Relaxed point defects in CaNaSb (P-62m)

Each is one defect in a periodic cell, named by the atoms that it adds and removes. Nearby atoms may have rearranged, and its site needn't be the most stable one. Unless it was free, the lattice is the bulk crystal's, which may come from another functional.

One Sb vacancy (Ca18Na18Sb17, charge +3), loosely relaxed in r2SCAN+rVV10:
53
Lattice="3.9814 -6.896 9.3449 -7.9628 0 9.3449 -3.9814 -6.896 -9.3449" pbc="T T T"
Sb -3.929 -6.902 -7.003
Na -5.004 -8.536 -4.722
Na -4.949 -5.233 -4.686
Na -2.04 -6.906 -4.606
Ca -2.558 -9.769 -2.532
Ca -7.314 -6.955 -2.348
Sb -4.041 -6.883 -2.337
Ca -2.334 -4.058 -2.335
Na -0.892 -12.154 0.002
Sb -3.817 -11.393 -0.005
Na -4.981 -8.56 0.005
Na -9.999 -6.93 0
Na -2.132 -6.929 -0.011
Na -5.036 -5.211 0.002
Sb -0.001 -4.793 -0.003
Na -0.922 -1.747 0.003
Sb -7.957 -9.192 0.062
Sb -4.026 -6.925 2.345
Ca -2.364 -4.059 2.308
Ca -6.292 -2.824 2.299
Ca -6.306 -10.917 2.361
Ca -7.297 -6.927 2.367
Ca -2.525 -9.802 2.546
Ca 0.755 -6.716 2.543
Sb 0.006 -9.192 4.488
Na -4.885 -5.191 4.633
Sb -3.977 -2.298 4.638
Sb -3.98 -11.557 4.667
Na -4.955 -8.572 4.748
Na -2.056 -6.889 4.662
Sb -7.912 -4.568 4.674
Sb -0.052 -4.567 4.667
Sb -7.955 -9.188 4.902
Ca -6.179 -11.137 6.814
Ca -7.164 -6.712 6.826
Ca -2.332 -9.751 7.007
Sb -3.953 -6.851 7.025
Ca 0.705 -6.903 7.003
Ca -2.355 -3.991 7.002
Ca -6.239 -2.866 6.996
Sb -4.151 -11.408 9.345
Sb 0.013 -9.194 9.282
Na -4.944 -8.492 9.34
Na -1.987 -6.826 9.348
Na -4.93 -5.19 9.339
Ca 0.723 -6.929 11.651
Sb -3.995 -6.837 11.664
Ca -6.283 -2.873 11.707
Ca -6.185 -11.092 11.883
Na -4.941 -8.555 13.996
Na -2.048 -6.959 13.963
Na -4.931 -5.2 14.063
Sb -3.963 -6.925 16.345

One Sb vacancy (Ca18Na18Sb17, charge -1, atomic moments summing to 0.4 μB), relaxed in r2SCAN+rVV10:
53
Lattice="3.9814 -6.896 9.3449 -7.9628 0 9.3449 -3.9814 -6.896 -9.3449" pbc="T T T"
Sb -3.988 -6.888 -2.532
Ca -2.31 -9.784 -2.363
Ca -7.286 -6.913 -2.371
Ca -2.322 -4.038 -2.37
Na -4.94 -8.553 -0.084
Na -2.067 -6.898 -0.083
Na -4.937 -5.237 -0.081
Na -0.94 -12.161 0.359
Na -10.055 -6.903 0.355
Na -0.941 -1.639 0.353
Ca -6.29 -10.896 2.335
Ca -2.296 -9.807 2.328
Ca -7.336 -6.907 2.324
Sb -3.986 -6.892 2.3
Ca 0.636 -6.908 2.334
Ca -2.302 -3.993 2.325
Ca -6.281 -2.902 2.328
Na -0.936 -12.168 4.314
Na -10.061 -6.906 4.316
Na -0.936 -1.635 4.317
Sb -4.014 -11.507 4.696
Sb -7.951 -9.227 4.694
Sb 0.028 -9.173 4.698
Na -4.958 -8.583 4.674
Na -2.033 -6.897 4.673
Na -4.956 -5.205 4.657
Sb -7.959 -4.566 4.683
Sb 0.022 -4.625 4.694
Sb -4.01 -2.286 4.681
Ca -2.293 -9.811 6.943
Ca -7.32 -6.913 6.941
Ca -2.304 -4.007 6.941
Sb -3.991 -6.879 6.974
Ca -6.309 -10.947 7.096
Ca 0.691 -6.914 7.096
Ca -6.306 -2.859 7.084
Sb -3.96 -11.476 9.327
Sb -7.957 -9.168 9.322
Sb -0.025 -9.203 9.328
Na -4.94 -8.535 9.306
Na -2.083 -6.887 9.306
Na -4.942 -5.231 9.295
Sb -7.969 -4.631 9.305
Sb -0.027 -4.588 9.324
Sb -3.951 -2.31 9.306
Ca -6.201 -10.741 11.683
Sb -3.998 -6.869 11.71
Ca 0.457 -6.904 11.682
Ca -6.202 -3.045 11.682
Na -4.929 -8.526 14.12
Na -2.097 -6.893 14.119
Na -4.929 -5.252 14.125
Sb -3.993 -6.876 16.567

One Sb vacancy (Ca18Na18Sb17, charge -2, atomic moments summing to 0.2 μB), relaxed in r2SCAN+rVV10:
53
Lattice="3.9814 -6.896 9.3449 -7.9628 0 9.3449 -3.9814 -6.896 -9.3449" pbc="T T T"
Sb -3.988 -6.891 -2.549
Ca -2.324 -9.777 -2.381
Ca -7.286 -6.907 -2.377
Ca -2.311 -4.043 -2.376
Na -4.936 -8.556 -0.085
Na -2.068 -6.898 -0.085
Na -4.938 -5.242 -0.08
Na -0.943 -12.163 0.411
Na -10.067 -6.905 0.393
Na -0.93 -1.632 0.393
Ca -6.276 -10.892 2.329
Ca -2.289 -9.836 2.328
Ca -7.337 -6.9 2.32
Sb -3.98 -6.9 2.301
Ca 0.626 -6.896 2.328
Ca -2.295 -3.996 2.321
Ca -6.291 -2.908 2.327
Na -0.94 -12.167 4.272
Na -10.071 -6.906 4.277
Na -0.923 -1.627 4.276
Sb -4.027 -11.504 4.711
Sb -7.937 -9.234 4.69
Sb 0.032 -9.161 4.713
Na -4.955 -8.588 4.673
Na -2.029 -6.896 4.672
Na -4.959 -5.205 4.655
Sb -7.957 -4.562 4.68
Sb 0.021 -4.638 4.691
Sb -4.014 -2.286 4.68
Ca -2.3 -9.818 6.943
Ca -7.33 -6.905 6.932
Ca -2.29 -4.003 6.933
Sb -3.988 -6.885 6.973
Ca -6.31 -10.952 7.111
Ca 0.696 -6.897 7.111
Ca -6.322 -2.85 7.102
Sb -3.956 -11.476 9.329
Sb -7.961 -9.156 9.314
Sb -0.029 -9.208 9.331
Na -4.945 -8.541 9.306
Na -2.076 -6.883 9.307
Na -4.944 -5.233 9.288
Sb -7.974 -4.641 9.298
Sb -0.036 -4.58 9.317
Sb -3.938 -2.311 9.299
Ca -6.232 -10.77 11.685
Sb -3.998 -6.87 11.712
Ca 0.498 -6.875 11.685
Ca -6.2 -3.063 11.677
Na -4.93 -8.523 14.13
Na -2.097 -6.885 14.13
Na -4.932 -5.253 14.13
Sb -3.996 -6.872 16.587

One Ca vacancy (Ca17Na18Sb18, charge -2), relaxed in r2SCAN+rVV10:
53
Lattice="3.9814 -6.896 9.3449 -7.9628 0 9.3449 -3.9814 -6.896 -9.3449" pbc="T T T"
Sb -3.998 -6.881 -7.006
Na -4.938 -8.559 -4.681
Na -4.937 -5.22 -4.679
Ca -2.332 -9.775 -2.329
Ca -7.316 -6.911 -2.338
Sb -4.022 -6.875 -2.339
Ca -2.328 -4.042 -2.322
Na -2.004 -6.896 -0.117
Na -0.938 -12.103 0.007
Sb 0.002 -4.594 0.006
Sb -3.986 -2.303 0.005
Na -0.928 -1.678 0.009
Na -5.025 -8.493 0.127
Na -5.024 -5.299 0.147
Na -9.805 -6.896 0.182
Ca -6.367 -10.915 2.32
Ca -2.269 -9.78 2.332
Sb -3.603 -6.909 2.328
Ca 0.49 -6.904 2.345
Ca -2.271 -4.038 2.334
Ca -6.373 -2.885 2.32
Na -5.05 -8.499 4.493
Na -9.851 -6.894 4.536
Na -5.048 -5.297 4.473
Sb -3.992 -11.491 4.613
Sb -3.984 -2.306 4.61
Sb 0.022 -9.201 4.717
Sb 0.008 -4.59 4.709
Sb -7.993 -9.296 4.76
Na -2 -6.902 4.789
Sb -7.995 -4.498 4.76
Ca -7.3 -6.909 6.949
Sb -4.062 -6.874 6.944
Ca -6.286 -10.914 6.997
Ca -2.357 -9.79 6.984
Ca -2.36 -4.031 6.981
Ca -6.284 -2.907 6.997
Ca 0.712 -6.912 7.058
Sb -3.988 -11.385 9.244
Sb -3.985 -2.41 9.241
Sb -7.953 -9.197 9.345
Na -4.994 -8.531 9.308
Na -2.09 -6.897 9.305
Na -4.994 -5.262 9.314
Sb -0.017 -4.597 9.336
Ca -6.222 -10.935 11.68
Sb -4.038 -6.885 11.677
Ca 0.679 -6.906 11.659
Ca -6.222 -2.882 11.678
Na -2.059 -6.895 13.996
Na -4.963 -8.529 14.068
Na -4.968 -5.263 14.066
Sb -3.917 -6.883 16.408

One interstitial Sb atom (Ca18Na18Sb19, charge +1), loosely relaxed in r2SCAN+rVV10:
55
Lattice="3.9814 -6.896 9.3449 -7.9628 0 9.3449 -3.9814 -6.896 -9.3449" pbc="T T T"
Na -4.945 -8.716 -4.286
Na -1.966 -7.103 -4.236
Ca -7.282 -6.87 -2.405
Sb -4.181 -6.605 -2.372
Ca -2.393 -4.054 -2.414
Ca -2.057 -10.249 -2.255
Na -9.955 -7.009 -0.405
Na -0.997 -1.773 -0.421
Na -4.926 -8.534 -0.12
Na -2.106 -6.874 -0.128
Sb -4.022 -11.489 0.041
Sb -0.001 -9.128 0.012
Na -4.986 -5.203 0.101
Na -0.893 -12.145 0.403
Ca -6.305 -10.85 2.335
Ca -2.372 -9.673 2.315
Ca -7.35 -6.967 2.32
Sb -3.959 -6.914 2.29
Ca 0.538 -6.805 2.324
Ca -2.227 -3.885 2.312
Sb -0.906 -0.823 2.328
Sb -10.488 -6.312 2.368
Ca -6.281 -2.946 2.36
Na -0.914 -12.154 4.355
Na -4.931 -5.246 4.538
Sb -4.02 -11.482 4.668
Sb -7.905 -9.234 4.693
Sb -0.014 -9.126 4.676
Na -4.925 -8.537 4.671
Na -2.084 -6.856 4.672
Sb -7.97 -4.606 4.668
Sb -0.006 -4.622 4.699
Sb -4.043 -2.311 4.69
Ca -2.221 -9.931 6.887
Ca -6.275 -10.843 7.018
Ca -7.242 -6.939 7.043
Ca 0.558 -6.876 7.029
Sb -4.052 -6.762 6.981
Ca -6.096 -3.233 7.049
Ca -2.315 -4.092 7.054
Na -4.885 -8.533 9.212
Sb -0.071 -9.207 9.34
Na -2.124 -6.926 9.271
Sb -7.962 -4.615 9.27
Sb -3.956 -2.34 9.298
Sb -3.994 -11.483 9.367
Na -4.95 -5.259 9.505
Ca -6.047 -10.225 11.713
Sb -3.966 -7.076 11.718
Ca 0.145 -6.871 11.711
Ca -6.326 -2.737 11.67
Na -4.983 -5.201 13.821
Na -2.162 -6.898 14.21
Na -4.907 -8.488 14.27
Sb -4.233 -6.463 16.414

One interstitial Sb atom (Ca18Na18Sb19, charge +3), loosely relaxed in r2SCAN+rVV10:
55
Lattice="3.9814 -6.896 9.3449 -7.9628 0 9.3449 -3.9814 -6.896 -9.3449" pbc="T T T"
Sb -3.883 -6.96 -7.004
Na -4.895 -5.191 -4.804
Na -5.1 -8.492 -4.749
Na -2.061 -6.953 -4.596
Ca -3.095 -9.643 -2.371
Sb -4.122 -6.713 -2.359
Ca -2.291 -4.04 -2.358
Ca -7.298 -6.907 -2.338
Na -2.081 -6.926 -0.089
Na -5.086 -8.481 0.036
Na -9.99 -6.826 -0.042
Na -4.883 -5.146 0.04
Na -0.941 -1.729 0.049
Sb -7.861 -4.602 0.054
Na -1.162 -12.256 0.249
Ca -6.31 -10.983 2.298
Ca -2.375 -9.745 2.314
Sb -3.954 -6.856 2.296
Ca -7.266 -6.839 2.255
Ca -2.347 -4.041 2.318
Ca 0.644 -6.839 2.38
Ca -6.242 -2.888 2.382
Na -4.885 -8.553 4.492
Sb -3.888 -11.5 4.595
Sb 0.066 -9.154 4.582
Sb -0.13 -4.571 4.626
Sb -7.889 -9.284 4.743
Na -2.069 -6.937 4.667
Na -4.935 -5.282 4.681
Sb -7.941 -4.676 4.706
Sb -4.044 -2.323 4.72
Sb -8.46 -10.963 7.038
Ca -5.475 -10.416 6.999
Ca -2.047 -9.854 6.967
Sb -4.034 -7.123 7.01
Ca -7.259 -6.898 7.022
Ca 0.635 -6.814 6.999
Ca -2.496 -4.14 7.023
Ca -6.253 -2.951 7.029
Sb -7.87 -9.293 9.332
Sb 0.069 -9.145 9.323
Na -2.056 -6.957 9.313
Sb -7.965 -4.668 9.315
Na -4.953 -5.301 9.354
Sb -0.115 -4.568 9.357
Sb -4.042 -2.324 9.384
Na -4.85 -8.586 9.535
Ca -6.358 -2.903 11.628
Ca -6.235 -11.023 11.727
Sb -3.904 -6.897 11.71
Ca 0.579 -6.941 11.704
Na -5.136 -5.324 13.83
Na -4.902 -8.624 13.951
Na -2.035 -6.804 14.094
Sb -4.038 -6.924 16.362

One interstitial Sb atom (Ca18Na18Sb19, charge -1), loosely relaxed in r2SCAN+rVV10:
55
Lattice="3.9814 -6.896 9.3449 -7.9628 0 9.3449 -3.9814 -6.896 -9.3449" pbc="T T T"
Sb -4.068 -6.866 -6.983
Na -4.976 -8.574 -4.664
Na -4.946 -5.246 -4.627
Ca -7.261 -6.968 -2.348
Sb -4.052 -6.91 -2.309
Ca -2.336 -4.081 -2.349
Ca -2.657 -9.813 -2.124
Na -0.947 -12.085 -0.014
Na -2.018 -6.985 -0.021
Na -4.88 -5.218 -0.012
Sb -7.899 -4.577 0.025
Sb -0.09 -4.585 0.019
Sb -3.985 -2.324 -0.009
Na -1.039 -1.641 -0.016
Na -5.018 -8.61 0.121
Na -9.981 -6.97 0.122
Sb -0.005 -9.23 0.323
Ca -6.156 -11.256 2.203
Ca -7.121 -6.666 2.183
Ca -6.291 -2.858 2.349
Ca -2.316 -9.804 2.433
Sb -3.914 -6.877 2.359
Ca 0.661 -6.937 2.425
Ca -2.366 -4.058 2.355
Sb -7.969 -9.221 3.356
Sb -3.986 -2.319 4.619
Sb -4.003 -11.538 4.704
Na -5.2 -8.619 4.704
Na -9.865 -7.117 4.715
Na -2.055 -6.923 4.705
Na -4.931 -5.226 4.673
Sb -7.952 -4.629 4.696
Sb -0.013 -4.602 4.7
Sb -0.003 -9.218 4.781
Sb -7.969 -9.213 6.128
Ca -2.334 -9.78 6.997
Sb -3.958 -6.86 7.027
Ca 0.679 -6.931 6.999
Ca -2.378 -4.062 6.997
Ca -6.292 -2.841 6.997
Ca -6.138 -11.237 7.223
Ca -7.128 -6.623 7.21
Sb -3.989 -2.315 9.129
Na -5.024 -8.588 9.314
Na -2.074 -7.005 9.329
Sb -0.01 -4.712 9.364
Na -4.933 -5.176 9.462
Ca -6.636 -2.886 11.535
Sb -4.002 -6.995 11.706
Ca 0.684 -6.962 11.693
Ca -6.311 -10.95 11.772
Na -2.059 -6.945 14.028
Na -4.96 -8.59 14.063
Na -4.86 -5.014 14.054
Sb -3.97 -6.955 16.381

One interstitial Sb atom (Ca18Na18Sb19, charge +2, atomic moments summing to 0.4 μB), relaxed in r2SCAN+rVV10:
55
Lattice="3.9814 -6.896 9.3449 -7.9628 0 9.3449 -3.9814 -6.896 -9.3449" pbc="T T T"
Sb -3.927 -6.935 -7.026
Na -4.901 -5.202 -4.78
Na -5.054 -8.511 -4.72
Na -2.076 -6.927 -4.636
Ca -2.828 -9.702 -2.354
Sb -4.061 -6.766 -2.357
Ca -2.271 -3.991 -2.359
Ca -7.261 -6.9 -2.337
Na -2.086 -6.926 -0.061
Na -10.053 -6.775 -0.132
Na -5.041 -8.51 0.026
Na -4.878 -5.168 0.026
Sb -3.938 -2.267 0.014
Sb -7.858 -4.591 0.058
Na -0.974 -1.77 0.105
Na -1.211 -12.271 0.16
Ca -6.332 -10.959 2.302
Ca -2.366 -9.756 2.314
Ca -7.291 -6.854 2.25
Sb -3.961 -6.84 2.302
Ca -2.366 -4.033 2.346
Ca 0.625 -6.852 2.372
Ca -6.228 -2.878 2.389
Na -4.941 -8.534 4.45
Sb -3.882 -11.484 4.606
Sb 0.05 -9.169 4.574
Sb -0.142 -4.577 4.645
Sb -7.954 -9.251 4.678
Na -2.087 -6.955 4.671
Na -4.934 -5.264 4.706
Sb -7.949 -4.679 4.675
Sb -4.042 -2.289 4.726
Sb -8.145 -11.084 7.022
Ca -5.345 -10.228 7.007
Ca -1.996 -9.845 6.976
Sb -4.047 -7.132 7.017
Ca -7.312 -6.911 7.011
Ca 0.611 -6.867 6.999
Ca -2.462 -4.089 7.019
Ca -6.273 -2.929 7.021
Na -2.064 -6.962 9.326
Na -4.939 -5.278 9.345
Sb -7.964 -4.674 9.331
Sb -7.937 -9.258 9.365
Sb -0.133 -4.577 9.354
Sb -4.038 -2.29 9.36
Na -4.903 -8.555 9.592
Ca -6.342 -2.889 11.623
Ca -6.283 -11.029 11.687
Ca 0.572 -6.938 11.724
Sb -3.903 -6.848 11.725
Na -4.93 -8.66 13.875
Na -5.179 -5.337 13.892
Na -2.086 -6.739 14.181
Sb -4.182 -7.178 16.351

One interstitial Na atom (Ca18Na19Sb18, charge +1), relaxed in r2SCAN+rVV10:
55
Lattice="3.9814 -6.896 9.3449 -7.9628 0 9.3449 -3.9814 -6.896 -9.3449" pbc="T T T"
Sb -3.978 -6.884 -7.012
Na -4.928 -8.554 -4.673
Na -2.048 -6.865 -4.667
Na -4.931 -5.203 -4.676
Ca -7.295 -6.913 -2.358
Ca -2.318 -9.767 -2.341
Sb -3.976 -6.854 -2.349
Ca -2.315 -4.039 -2.329
Na -4.932 -8.536 -0.082
Na -0.955 -12.102 0.007
Na -9.995 -6.89 0.008
Na -2.07 -6.881 0.012
Na -4.927 -5.238 0.001
Sb -0.014 -4.589 0.011
Sb -3.958 -2.305 0.015
Na -0.946 -1.648 -0.023
Sb -0.003 -9.155 0.09
Sb -7.921 -4.597 0.084
Ca -6.212 -10.781 2.033
Sb -4.029 -6.95 2.343
Ca -2.325 -4.066 2.33
Ca -2.313 -9.785 2.357
Ca -7.298 -6.917 2.36
Ca 0.609 -6.885 2.353
Ca -6.23 -2.971 2.352
Na -6.866 -11.854 4.724
Sb -3.951 -11.539 4.681
Sb -8.013 -9.166 4.697
Sb 0.022 -9.176 4.698
Na -4.985 -8.641 4.685
Na -2.105 -6.949 4.702
Na -4.953 -5.305 4.713
Sb -7.947 -4.58 4.695
Sb -0.152 -4.598 4.69
Sb -3.897 -2.425 4.68
Ca -2.29 -9.804 7.04
Ca -7.313 -6.9 7.049
Ca 0.629 -6.934 7.049
Ca -2.346 -4.094 7.019
Ca -6.294 -2.921 7.038
Sb -4.034 -6.996 7.061
Ca -6.18 -10.728 7.362
Na -4.982 -5.226 9.345
Sb 0.031 -4.607 9.297
Sb -3.991 -2.279 9.297
Na -2.045 -6.926 9.372
Na -4.904 -8.516 9.537
Ca -6.306 -10.946 11.735
Ca 0.699 -6.93 11.684
Ca -6.309 -2.898 11.689
Sb -3.944 -6.728 11.75
Na -4.939 -8.557 14.005
Na -1.952 -7.325 13.996
Na -5.379 -5.34 14.064
Sb -3.927 -6.797 16.332

One interstitial Ca atom (Ca19Na18Sb18, charge +2), relaxed in r2SCAN+rVV10:
55
Lattice="3.9814 -6.896 9.3449 -7.9628 0 9.3449 -3.9814 -6.896 -9.3449" pbc="T T T"
Sb -3.96 -6.869 -7.06
Na -4.909 -8.524 -4.707
Na -2.044 -6.858 -4.711
Na -4.91 -5.197 -4.717
Ca -2.34 -9.744 -2.353
Ca -7.302 -6.915 -2.402
Sb -3.945 -6.832 -2.387
Ca -2.278 -3.97 -2.36
Na -0.878 -12.083 -0.116
Sb -7.98 -9.141 -0.066
Na -4.923 -8.51 -0.103
Na -10.019 -6.827 -0.106
Na -4.907 -5.255 -0.07
Sb -3.926 -11.502 -0.044
Na -2.089 -6.864 0.002
Sb -0.015 -4.589 0.024
Sb -3.964 -2.313 0.045
Na -0.959 -1.692 0.046
Sb 0.01 -9.115 0.104
Sb -7.907 -4.595 0.071
Ca -6.187 -10.711 2.011
Ca -2.29 -9.774 2.314
Ca -7.337 -6.911 2.312
Sb -4.05 -6.875 2.331
Ca 0.503 -6.84 2.34
Ca -2.312 -4.057 2.334
Ca -6.057 -3.262 2.333
Na -4.963 -8.59 4.589
Sb -3.937 -11.505 4.674
Sb -7.99 -9.161 4.737
Sb -0.004 -9.155 4.66
Na -2.137 -6.952 4.739
Sb -7.925 -4.586 4.657
Sb -0.218 -4.567 4.713
Sb -3.856 -2.451 4.695
Na -4.931 -5.337 4.81
Ca -6.873 -11.944 5.002
Ca -2.191 -9.837 7.047
Sb -4.093 -7.159 7.137
Ca 0.57 -6.99 7.11
Ca -7.405 -6.817 7.069
Ca -2.335 -4.07 7.056
Ca -6.322 -2.946 7.064
Ca -5.839 -10.096 7.413
Na -4.976 -5.205 9.299
Na -2.055 -6.927 9.448
Na -4.821 -8.474 9.829
Ca -6.333 -11.001 11.691
Ca 0.713 -6.926 11.685
Ca -6.267 -2.953 11.698
Sb -3.986 -6.473 11.809
Na -5.003 -8.629 13.851
Na -2.118 -7.678 13.874
Na -5.6 -5.572 14.144
Sb -4.05 -7.064 16.295

Sb in place of one Na atom (Ca18Na17Sb19, charge -2), loosely relaxed in r2SCAN+rVV10:
54
Lattice="3.9814 -6.896 9.3449 -7.9628 0 9.3449 -3.9814 -6.896 -9.3449" pbc="T T T"
Sb -4.182 -6.793 -6.901
Na -2.07 -6.901 -4.685
Na -4.895 -8.595 -4.62
Na -5.005 -5.241 -4.533
Ca -2.143 -10.043 -2.369
Sb -3.911 -6.93 -2.295
Ca -2.323 -4.082 -2.32
Ca -7.333 -6.931 -2.231
Na -0.977 -1.507 -0.21
Sb -7.723 -9.269 0.036
Na -4.796 -8.624 0.004
Na -1.989 -6.959 0.023
Na -4.865 -5.236 0.029
Sb -3.933 -2.301 -0.009
Na -0.93 -12.113 0.098
Sb -3.984 -11.537 0.105
Sb -7.781 -4.477 0.131
Ca -7.239 -6.887 2.247
Sb -3.919 -6.954 2.344
Ca -2.253 -3.996 2.318
Ca -6.224 -10.929 2.417
Ca -2.274 -9.88 2.399
Ca 0.654 -6.948 2.394
Ca -6.25 -2.852 2.402
Sb -7.945 -9.075 4.576
Na -4.929 -5.256 4.592
Sb -0.079 -4.622 4.636
Sb -0.026 -9.242 4.707
Na -4.949 -8.583 4.746
Na -2.079 -6.925 4.677
Sb -7.972 -4.582 4.709
Sb -3.922 -2.346 4.651
Sb -4.011 -11.51 4.772
Ca -7.314 -6.957 7.003
Ca 0.407 -6.879 7.012
Sb -4.006 -6.786 7.049
Ca -2.241 -4.021 7.017
Ca -6.043 -3.205 7.028
Ca -2.318 -9.801 7.089
Ca -6.224 -11.118 7.212
Sb -6.315 -0.41 8.148
Sb -7.9 -9.208 9.397
Na -4.912 -8.558 9.381
Na -2.054 -6.916 9.392
Sb -7.95 -4.614 9.356
Na -4.908 -5.238 9.519
Ca -6.334 -2.369 11.143
Ca -6.263 -11.028 11.636
Sb -3.903 -6.964 11.754
Ca 0.63 -6.933 11.756
Na -5.084 -4.918 13.542
Na -4.992 -8.523 14.126
Na -2.127 -6.957 14.291
Sb -4.638 -6.241 16.074

Sb in place of one Na atom (Ca18Na17Sb19, charge -4), relaxed in r2SCAN+rVV10:
54
Lattice="3.9814 -6.896 9.3449 -7.9628 0 9.3449 -3.9814 -6.896 -9.3449" pbc="T T T"
Sb -4.457 -6.977 -6.795
Na -2.122 -6.932 -4.802
Na -5.025 -8.604 -4.456
Na -5.018 -5.231 -4.525
Ca -2.215 -9.898 -2.365
Ca -2.214 -3.922 -2.391
Sb -3.816 -6.882 -2.292
Ca -7.3 -6.892 -2.066
Sb -9.957 -6.869 -0.056
Na -0.899 -12.291 -0.021
Sb -3.888 -11.541 0.005
Na -4.743 -8.618 -0.002
Na -4.73 -5.154 -0.001
Na -0.926 -1.543 -0.045
Na -1.952 -6.892 0.06
Ca -7.291 -6.901 2.106
Sb -3.945 -6.868 2.348
Ca 0.664 -6.906 2.349
Ca -6.258 -10.979 2.365
Ca -2.259 -9.927 2.351
Ca -2.235 -3.832 2.37
Ca -6.254 -2.839 2.364
Sb -7.998 -9.165 4.589
Sb -0.077 -9.23 4.62
Na -2.088 -6.902 4.64
Sb -8.028 -4.676 4.552
Na -5.01 -8.602 4.678
Na -5.018 -5.166 4.705
Sb -0.085 -4.599 4.662
Sb -4.05 -11.51 4.77
Sb -4.063 -2.275 4.788
Ca -7.361 -6.916 6.929
Ca 0.536 -6.916 6.937
Ca -2.302 -9.711 6.988
Sb -4.021 -6.889 6.982
Ca -2.313 -4.119 6.995
Ca -6.246 -11.355 7.32
Ca -6.227 -2.4 7.345
Sb -3.596 -11.208 9.338
Sb -7.928 -9.234 9.343
Sb 0.06 -9.133 9.337
Na -4.951 -8.558 9.342
Na -2.057 -6.891 9.311
Na -4.974 -5.227 9.335
Sb -7.951 -4.551 9.332
Sb -3.599 -2.602 9.343
Ca -6.24 -11.428 11.32
Ca -6.216 -2.376 11.29
Sb -3.94 -6.885 11.65
Ca 0.502 -6.914 11.75
Na -5.042 -8.71 13.781
Na -5.057 -5.105 13.8
Na -2.144 -6.888 14.127
Sb -4.457 -6.926 16.055

Sb in place of one Na atom (Ca18Na17Sb19, charge +1, atomic moments summing to 0.4 μB), relaxed in r2SCAN+rVV10:
54
Lattice="3.9814 -6.896 9.3449 -7.9628 0 9.3449 -3.9814 -6.896 -9.3449" pbc="T T T"
Sb -4.047 -6.884 -6.991
Na -4.955 -8.606 -4.668
Na -2.01 -6.893 -4.702
Na -4.958 -5.168 -4.658
Ca -2.304 -9.758 -2.373
Sb -3.958 -6.882 -2.389
Ca -2.316 -4.031 -2.366
Ca -7.236 -6.905 -2.344
Na -1.028 -12.073 -0.012
Sb -7.826 -9.212 -0.007
Na -4.863 -8.56 -0.029
Sb -10.276 -7.06 -0.047
Na -2.016 -6.894 -0.028
Na -4.891 -5.22 -0.028
Sb -7.869 -4.551 0.003
Na -1.056 -1.733 -0.003
Ca -2.313 -9.752 2.338
Ca -7.228 -6.905 2.326
Sb -3.966 -6.887 2.321
Ca 0.679 -6.91 2.338
Ca -2.329 -4.052 2.334
Ca -6.266 -10.933 2.383
Ca -6.264 -2.873 2.358
Sb -3.986 -11.512 4.698
Sb -7.94 -9.187 4.658
Sb 0.008 -9.188 4.658
Na -4.934 -8.574 4.679
Na -2.053 -6.9 4.652
Na -4.937 -5.22 4.668
Sb -7.949 -4.608 4.652
Sb 0.002 -4.602 4.652
Sb -3.971 -2.292 4.685
Ca -2.296 -9.756 6.997
Ca -7.267 -6.915 6.991
Sb -3.969 -6.873 7.007
Ca 0.566 -6.914 7.01
Ca -2.294 -4.053 6.968
Ca -6.29 -2.9 7.043
Ca -6.282 -10.941 7.062
Sb -7.941 -9.205 9.335
Sb -0.017 -9.196 9.347
Na -4.932 -8.544 9.344
Sb -7.947 -4.6 9.334
Sb -0.015 -4.597 9.342
Na -2.067 -6.898 9.353
Na -4.927 -5.219 9.351
Ca -6.277 -10.942 11.614
Ca -6.281 -2.881 11.618
Sb -3.975 -6.87 11.708
Ca 0.581 -6.911 11.667
Na -4.966 -8.627 13.956
Na -2.042 -6.919 14.038
Na -4.965 -5.167 13.975
Sb -4.104 -6.912 16.296

Sb in place of one Na atom (Ca18Na17Sb19, charge -1, atomic moments summing to 0.4 μB), loosely relaxed in r2SCAN+rVV10:
54
Lattice="3.9814 -6.896 9.3449 -7.9628 0 9.3449 -3.9814 -6.896 -9.3449" pbc="T T T"
Sb -4.107 -6.819 -6.941
Na -2.048 -6.912 -4.679
Na -4.926 -8.588 -4.647
Na -4.98 -5.229 -4.576
Ca -2.188 -9.981 -2.375
Ca -7.292 -6.912 -2.257
Sb -3.93 -6.932 -2.322
Ca -2.332 -4.082 -2.328
Sb -10.222 -7.233 -1.021
Na -0.97 -1.556 -0.167
Sb -7.744 -9.278 0.046
Na -4.81 -8.609 -0.004
Na -1.996 -6.936 -0.003
Na -4.888 -5.236 0.006
Sb -3.963 -2.309 -0.001
Na -0.96 -12.086 0.107
Sb -3.978 -11.525 0.071
Sb -7.833 -4.521 0.105
Ca -7.258 -6.901 2.28
Sb -3.937 -6.917 2.332
Ca -2.283 -4.006 2.311
Ca -6.222 -10.947 2.411
Ca -2.291 -9.834 2.385
Ca 0.663 -6.931 2.368
Ca -6.263 -2.864 2.411
Sb -7.923 -9.116 4.616
Na -4.93 -5.243 4.635
Sb -0.055 -4.593 4.612
Sb -3.994 -11.51 4.75
Sb -0.025 -9.221 4.694
Na -4.927 -8.569 4.711
Na -2.068 -6.896 4.658
Sb -7.963 -4.592 4.715
Sb -3.958 -2.319 4.687
Ca -7.291 -6.943 7.002
Ca 0.417 -6.879 7.01
Sb -3.975 -6.817 7.045
Ca -2.25 -4.02 7.01
Ca -6.255 -11.046 7.101
Ca -2.322 -9.79 7.059
Ca -6.112 -3.131 7.058
Sb -7.954 -4.603 9.337
Sb -7.909 -9.205 9.375
Na -4.916 -8.568 9.381
Na -2.053 -6.907 9.406
Na -4.911 -5.249 9.478
Ca -6.332 -2.547 11.321
Ca -6.262 -11.015 11.649
Ca 0.648 -6.926 11.732
Sb -3.928 -6.954 11.752
Na -5.054 -4.976 13.644
Na -4.996 -8.571 14.091
Na -2.114 -6.927 14.249
Sb -4.556 -6.39 16.136
